Relaxed surfaces of GeMn3 (I4/mmm)

Miller indices refer to the conventional cell with roughly a = 3.8 Å, c = 7.3 Å. A slab's termination, or an adsorbate's site, needn't be the most stable one. Unless it was free, the lattice is the bulk crystal's, which may come from another functional.

A (001) slab (3 Ge and 9 Mn atoms, net moment 5.3 μB), relaxed in RPBE with the first 6 atoms held:
12
Lattice="3.7788 0 0 0 3.7788 0 0 0 23.2798" pbc="T T F"
Mn 1.889 0 5.847
Mn 0 1.889 5.847
Mn 0 0 7.665
Ge 1.889 1.889 7.742
Mn 1.889 0 9.49
Mn 0 1.889 9.49
Ge 0 0 11.288
Mn 1.889 1.889 11.316
Mn 1.889 0 13.091
Mn 0 1.889 13.091
Ge 1.889 1.889 14.812
Mn 0 0 14.883

A (001) slab with H added as an adsorbate (12 Ge, 1 H and 36 Mn atoms, net moment 20.1 μB), relaxed in RPBE with the first 24 atoms held:
49
Lattice="7.5577 0 0 0 7.5577 0 0 0 23.2798" pbc="T T F"
Mn 0 0 5.909
Mn 3.779 0 5.909
Mn 0 3.779 5.909
Mn 3.779 3.779 5.909
Ge 1.889 1.889 5.977
Ge 5.668 1.889 5.977
Ge 1.889 5.668 5.977
Ge 5.668 5.668 5.977
Mn 1.889 0 7.698
Mn 5.668 0 7.698
Mn 0 1.889 7.698
Mn 3.779 1.889 7.698
Mn 1.889 3.779 7.698
Mn 5.668 3.779 7.698
Mn 0 5.668 7.698
Mn 3.779 5.668 7.698
Ge 0 0 9.49
Ge 3.779 0 9.49
Mn 1.889 1.889 9.49
Mn 5.668 1.889 9.49
Ge 0 3.779 9.49
Ge 3.779 3.779 9.49
Mn 1.889 5.668 9.49
Mn 5.668 5.668 9.49
Mn 1.897 0 11.289
Mn 5.661 0 11.289
Mn 0 1.897 11.289
Mn 3.779 1.891 11.302
Mn 1.891 3.779 11.302
Mn 5.667 3.779 11.302
Mn 0 5.661 11.289
Mn 3.779 5.667 11.302
Mn 0 0 13.027
Ge 1.888 1.888 13.048
Ge 5.67 1.888 13.048
Ge 1.888 5.67 13.048
Ge 5.67 5.67 13.048
Mn 3.779 0 13.138
Mn 0 3.779 13.138
Mn 3.779 3.779 13.137
Mn 1.844 0 14.914
Mn 5.714 0 14.914
Mn 0 1.844 14.914
Mn 0 5.714 14.914
Mn 3.779 1.866 14.958
Mn 1.866 3.779 14.958
Mn 5.691 3.779 14.958
Mn 3.779 5.691 14.958
H 0 0 15.644

A (001) slab with N added as an adsorbate (12 Ge, 36 Mn and 1 N atoms, net moment 18.3 μB), relaxed in RPBE with the first 24 atoms held:
49
Lattice="7.5577 0 0 0 7.5577 0 0 0 23.2798" pbc="T T F"
Mn 0 0 5.909
Mn 3.779 0 5.909
Mn 0 3.779 5.909
Mn 3.779 3.779 5.909
Ge 1.889 1.889 5.977
Ge 5.668 1.889 5.977
Ge 1.889 5.668 5.977
Ge 5.668 5.668 5.977
Mn 1.889 0 7.698
Mn 5.668 0 7.698
Mn 0 1.889 7.698
Mn 3.779 1.889 7.698
Mn 1.889 3.779 7.698
Mn 5.668 3.779 7.698
Mn 0 5.668 7.698
Mn 3.779 5.668 7.698
Ge 0 0 9.49
Ge 3.779 0 9.49
Mn 1.889 1.889 9.49
Mn 5.668 1.889 9.49
Ge 0 3.779 9.49
Ge 3.779 3.779 9.49
Mn 1.889 5.668 9.49
Mn 5.668 5.668 9.49
Mn 1.883 0 11.295
Mn 5.675 0 11.295
Mn 0 1.883 11.295
Mn 3.779 1.896 11.292
Mn 1.896 3.779 11.292
Mn 5.662 3.779 11.292
Mn 0 5.675 11.295
Mn 3.779 5.662 11.292
Ge 1.897 1.897 13.042
Ge 5.661 1.897 13.042
Ge 1.897 5.661 13.042
Ge 5.661 5.661 13.042
Mn 0 0 13.12
Mn 3.779 0 13.078
Mn 0 3.779 13.078
Mn 3.779 3.779 13.14
Mn 1.931 0 14.879
Mn 5.627 0 14.879
Mn 0 1.931 14.879
Mn 3.779 1.87 14.95
Mn 1.87 3.779 14.95
Mn 5.687 3.779 14.95
Mn 0 5.627 14.879
Mn 3.779 5.687 14.95
N 0 0 15.098

A (001) slab (12 Ge and 36 Mn atoms, net moment 21.2 μB), relaxed in RPBE with the first 24 atoms held:
48
Lattice="7.5577 0 0 0 7.5577 0 0 0 23.2798" pbc="T T F"
Mn 0 0 5.909
Mn 3.779 0 5.909
Mn 0 3.779 5.909
Mn 3.779 3.779 5.909
Ge 1.889 1.889 5.977
Ge 5.668 1.889 5.977
Ge 1.889 5.668 5.977
Ge 5.668 5.668 5.977
Mn 1.889 0 7.698
Mn 5.668 0 7.698
Mn 0 1.889 7.698
Mn 3.779 1.889 7.698
Mn 1.889 3.779 7.698
Mn 5.668 3.779 7.698
Mn 0 5.668 7.698
Mn 3.779 5.668 7.698
Ge 0 0 9.49
Ge 3.779 0 9.49
Mn 1.889 1.889 9.49
Mn 5.668 1.889 9.49
Ge 0 3.779 9.49
Ge 3.779 3.779 9.49
Mn 1.889 5.668 9.49
Mn 5.668 5.668 9.49
Mn 1.889 0 11.303
Mn 5.668 0 11.303
Mn 0 1.889 11.303
Mn 3.779 1.889 11.302
Mn 1.889 3.779 11.302
Mn 5.669 3.779 11.302
Mn 0 5.668 11.303
Mn 3.779 5.669 11.302
Mn 0 0 13.135
Mn 3.779 0 13.129
Ge 1.888 1.888 13.052
Ge 5.669 1.888 13.052
Mn 0 3.779 13.129
Mn 3.779 3.779 13.128
Ge 1.888 5.669 13.052
Ge 5.669 5.669 13.052
Mn 3.779 1.891 14.949
Mn 1.891 3.779 14.949
Mn 5.666 3.779 14.949
Mn 3.779 5.666 14.949
Mn 1.891 0 14.954
Mn 5.667 0 14.954
Mn 0 1.891 14.954
Mn 0 5.667 14.954
